Relaxed structures from a DFT study of B on Ge's site at the intrinsic stacking fault on (111) in Ge (Fd-3m)

They can include metastable forms, forms that only their symmetry keeps from distorting, and reference structures, such as a clean host or a free molecule. Many lattices were held, and may come from another functional. Learned potentials proposed many of the starting structures, and made any amorphous part.

A periodic cell with the fault and a point defect at one site (1 B and 191 Ge atoms, charge -1), relaxed in r2SCAN:
192
Lattice="12.0491 -6.9566 0 0 13.9131 0 0 0 26.2725" pbc="T T T"
Ge 0.001 -0.001 2.134
Ge 6.031 -3.483 2.435
Ge 10.055 -3.483 2.426
Ge 4.007 -0.01 2.427
Ge 8.033 -0.002 2.433
Ge 1.996 3.473 2.427
Ge 6.02 3.474 2.435
Ge 10.038 3.491 2.426
Ge 8.043 6.946 2.426
Ge 0.001 6.962 2.435
Ge 4.017 6.956 2.433
Ge 2.012 10.447 2.426
Ge 8.043 -4.644 3.243
Ge 6.022 -1.16 3.246
Ge 10.043 -1.164 3.245
Ge 1.956 -1.129 3.189
Ge 0.001 2.256 3.189
Ge 4.009 2.313 3.243
Ge 8.037 2.32 3.245
Ge 2.009 5.793 3.246
Ge 6.029 5.797 3.245
Ge 10.096 5.827 3.189
Ge 0.001 9.285 3.243
Ge 4.015 9.277 3.245
Ge 8.035 -4.64 5.704
Ge 6.023 -1.16 5.705
Ge 10.041 -1.163 5.705
Ge 1.987 -1.148 5.663
Ge 0 2.294 5.663
Ge 4.014 2.316 5.704
Ge 8.034 2.319 5.705
Ge 2.008 5.794 5.705
Ge 6.026 5.797 5.705
Ge 10.061 5.808 5.663
Ge 0 9.277 5.704
Ge 4.015 9.276 5.705
Ge 10.046 -5.8 6.52
Ge 3.999 -2.309 6.503
Ge 8.032 -2.321 6.526
Ge 2.004 1.157 6.52
Ge 6.025 1.161 6.526
Ge 10.043 1.158 6.526
Ge 0.001 4.617 6.503
Ge 4.019 4.636 6.526
Ge 8.05 4.647 6.503
Ge 2.007 8.115 6.526
Ge 6.025 8.117 6.526
Ge 0 11.599 6.52
Ge 10.041 -5.799 8.981
Ge 4.006 -2.314 8.969
Ge 8.031 -2.319 8.985
Ge 12.047 -2.329 8.969
Ge 2.005 1.158 8.981
Ge 6.023 1.16 8.985
Ge 10.04 1.159 8.985
Ge 4.015 4.637 8.985
Ge 8.039 4.642 8.969
Ge 12.047 4.64 8.981
Ge 2.006 8.115 8.985
Ge 6.023 8.116 8.985
Ge 6.017 -3.474 9.803
Ge 10.041 -3.48 9.81
Ge -0.001 0 9.812
Ge 4.014 0.001 9.809
Ge 8.032 0 9.811
Ge 2.007 3.477 9.809
Ge 6.03 3.482 9.803
Ge 10.041 3.48 9.809
Ge -0.001 6.949 9.803
Ge 4.016 6.957 9.812
Ge 8.033 6.957 9.81
Ge 2.006 10.436 9.809
Ge 6.021 -3.475 12.285
Ge 10.041 -3.476 12.29
Ge -0.001 0.002 12.291
Ge 4.015 0.001 12.289
Ge 8.032 0.002 12.29
Ge 2.006 3.48 12.289
Ge 6.027 3.482 12.285
Ge 10.04 3.481 12.289
Ge -0.001 6.955 12.285
Ge 4.016 6.958 12.29
Ge 8.032 6.957 12.29
Ge 2.008 10.437 12.29
Ge 10.039 -5.796 13.121
Ge 4.015 -2.318 13.125
Ge 8.03 -2.319 13.118
Ge 12.047 -2.317 13.125
Ge 2.007 1.161 13.121
Ge 6.023 1.162 13.118
Ge 10.041 1.16 13.118
Ge 4.016 4.638 13.118
Ge 8.031 4.639 13.125
Ge 12.047 4.638 13.121
Ge 2.005 8.117 13.118
Ge 6.023 8.119 13.118
Ge 10.04 -5.795 15.6
Ge 4.018 -2.318 15.607
Ge 8.032 -2.317 15.598
Ge 2.007 1.162 15.599
Ge 6.023 1.162 15.598
Ge 10.041 1.162 15.598
Ge -0.001 4.643 15.607
Ge 4.015 4.639 15.598
Ge 8.029 4.639 15.607
Ge 2.007 8.119 15.598
Ge 6.024 8.119 15.599
Ge -0.001 11.596 15.599
Ge 6.029 -3.478 16.435
Ge 10.04 -3.476 16.429
Ge 0 0.003 16.426
Ge 4.017 0.004 16.428
Ge 8.033 0.003 16.425
Ge 2.009 3.481 16.428
Ge 6.019 3.478 16.435
Ge 10.041 3.48 16.429
Ge 0 6.965 16.435
Ge 4.016 6.959 16.425
Ge 8.032 6.96 16.429
Ge 2.008 10.437 16.428
Ge 6.035 -3.483 18.899
Ge 10.042 -3.477 18.889
Ge -0.001 0.002 18.884
Ge 4.014 0.001 18.889
Ge 8.032 0.002 18.885
Ge 2.006 3.48 18.889
Ge 6.013 3.474 18.899
Ge 10.04 3.482 18.889
Ge -0.001 6.971 18.899
Ge 4.015 6.958 18.885
Ge 8.033 6.957 18.889
Ge 2.008 10.438 18.889
Ge 8.047 -4.644 19.733
Ge 2.007 -1.157 19.71
Ge 6.025 -1.159 19.709
Ge 10.042 -1.155 19.709
Ge 0 2.32 19.71
Ge 4.002 2.313 19.733
Ge 8.03 2.321 19.709
Ge 2.007 5.801 19.709
Ge 6.023 5.798 19.709
Ge 10.042 5.8 19.71
Ge 0 9.294 19.733
Ge 4.018 9.278 19.709
Ge 8.065 -4.655 22.205
Ge 1.996 -1.151 22.17
Ge 6.024 -1.163 22.17
Ge 10.045 -1.157 22.17
Ge 0 2.306 22.17
Ge 3.986 2.302 22.204
Ge 8.03 2.322 22.17
Ge 2.004 5.8 22.17
Ge 6.025 5.794 22.17
Ge 10.053 5.805 22.171
Ge 0 9.312 22.204
Ge 4.02 9.279 22.17
Ge 4.009 -2.313 22.987
Ge 8.038 -2.322 22.987
Ge 6.019 1.159 22.987
Ge 10.044 1.167 22.987
Ge 0.001 4.63 22.988
Ge 4.013 4.635 22.987
Ge 8.041 4.643 22.988
Ge 2.007 8.123 22.987
Ge 6.032 8.116 22.987
Ge 10.076 -5.816 23.059
Ge 1.976 1.141 23.059
Ge 0.001 11.635 23.059
Ge 4.013 -2.317 25.449
Ge 8.065 -2.347 25.445
Ge 5.985 1.145 25.445
Ge 10.05 1.201 25.445
Ge 0.001 4.632 25.45
Ge 3.985 4.61 25.445
Ge 8.038 4.64 25.449
Ge 6.066 8.102 25.445
Ge 2.001 8.157 25.445
Ge 10.289 -5.941 25.538
Ge 1.763 1.018 25.538
Ge 0 11.879 25.538
Ge 10.075 -3.556 26.242
Ge 6.03 -3.481 26.247
Ge 3.935 0.01 26.242
Ge 8.034 0 26.247
Ge 1.977 3.402 26.242
Ge 6.021 3.475 26.247
Ge 10.093 3.545 26.242
Ge 0.002 6.961 26.247
Ge 4.018 6.957 26.247
Ge 8.118 6.967 26.242
Ge 1.959 10.502 26.242
B 0.003 0 26.253
